Relaxed structures: P63mc CdS(10-10) on P63/mmc MnTe(10-10)

1 cell of CdS(10-10) on 1 of MnTe(10-10), with [1-210] along [1-210]; the film is strained by −0.9% and −2.8% in the plane and +2.3% along its normal. The learned potential PET-MAD placed the film on the substrate, for up to three pairs of terminations. DFT then relaxed up to 6 Å on each side of the interface, with the rest of the substrate held and the rest of the film rigid, and the same atoms of each slab alone.

The interface (12 Cd, 14 Mn, 12 S and 14 Te atoms), relaxed in r2SCAN+rVV10:
52
Lattice="4.1127 0 0 0 6.5714 0 0 0 60.48" pbc="T T F"
Te 2.064 1.645 7.161
Mn 0.005 0.162 8.557
Mn 0.006 3.128 8.56
Te 2.06 4.931 9.624
Te 0 1.643 11.023
Mn 2.054 3.305 12.181
Mn 2.055 6.56 12.184
Te 0 4.928 13.429
Te 2.056 1.643 14.616
Mn 0 0 15.804
Mn 0 3.286 15.804
Te 2.056 4.928 16.991
Te 0 1.643 18.178
Mn 2.056 0 19.365
Mn 2.056 3.286 19.365
Te 0 4.928 20.553
Te 2.056 1.643 21.74
Mn 0 0 22.927
Mn 0 3.286 22.927
Te 2.056 4.928 24.114
Te 0 1.643 25.301
Mn 2.056 6.561 26.469
Mn 2.055 3.271 26.585
Te 4.106 4.937 27.639
Te 2.093 1.767 29.166
Mn 4.107 6.462 29.876
Mn 0.078 3.042 30.905
Te 1.983 5.066 31.302
S 0.356 2.108 33.209
Cd 0.707 6.182 33.631
Cd 2.432 2.868 34.579
S 2.771 5.382 34.906
S 2.532 2.153 37.063
Cd 2.55 6.21 37.261
Cd 0.495 2.84 38.409
S 0.495 5.383 38.428
S 0.496 2.095 40.825
Cd 0.495 6.124 40.843
Cd 2.552 2.84 42.085
S 2.551 5.383 42.103
S 2.552 2.095 44.501
Cd 2.552 6.124 44.519
Cd 0.495 2.84 45.761
S 0.495 5.383 45.779
S 0.496 2.095 48.176
Cd 0.495 6.124 48.194
Cd 2.553 2.915 49.353
S 2.552 5.439 49.494
S 2.555 2.151 51.781
Cd 2.555 6.162 51.988
Cd 0.498 3.327 52.493
S 0.499 5.588 53.3

The strained slab of P63mc CdS(10-10) alone (12 Cd and 12 S atoms), relaxed in r2SCAN+rVV10:
24
Lattice="4.1127 0 0 0 6.5714 0 0 0 33.6" pbc="T T F"
S 0.494 2.297 6.805
Cd 0.494 0.036 7.609
Cd 2.55 2.87 8.113
S 2.55 5.429 8.324
S 2.547 2.145 10.605
Cd 2.546 6.194 10.748
Cd 0.49 2.829 11.905
S 0.49 5.373 11.923
S 0.491 2.084 14.32
Cd 0.491 6.113 14.338
Cd 2.547 2.829 15.58
S 2.547 5.373 15.598
S 2.547 2.084 17.996
Cd 2.547 6.113 18.014
Cd 0.49 2.829 19.256
S 0.49 5.373 19.274
S 0.491 2.084 21.672
Cd 0.491 6.113 21.689
Cd 2.548 2.904 22.848
S 2.547 5.429 22.989
S 2.55 2.141 25.276
Cd 2.55 6.151 25.483
Cd 0.493 3.317 25.988
S 0.494 5.578 26.795
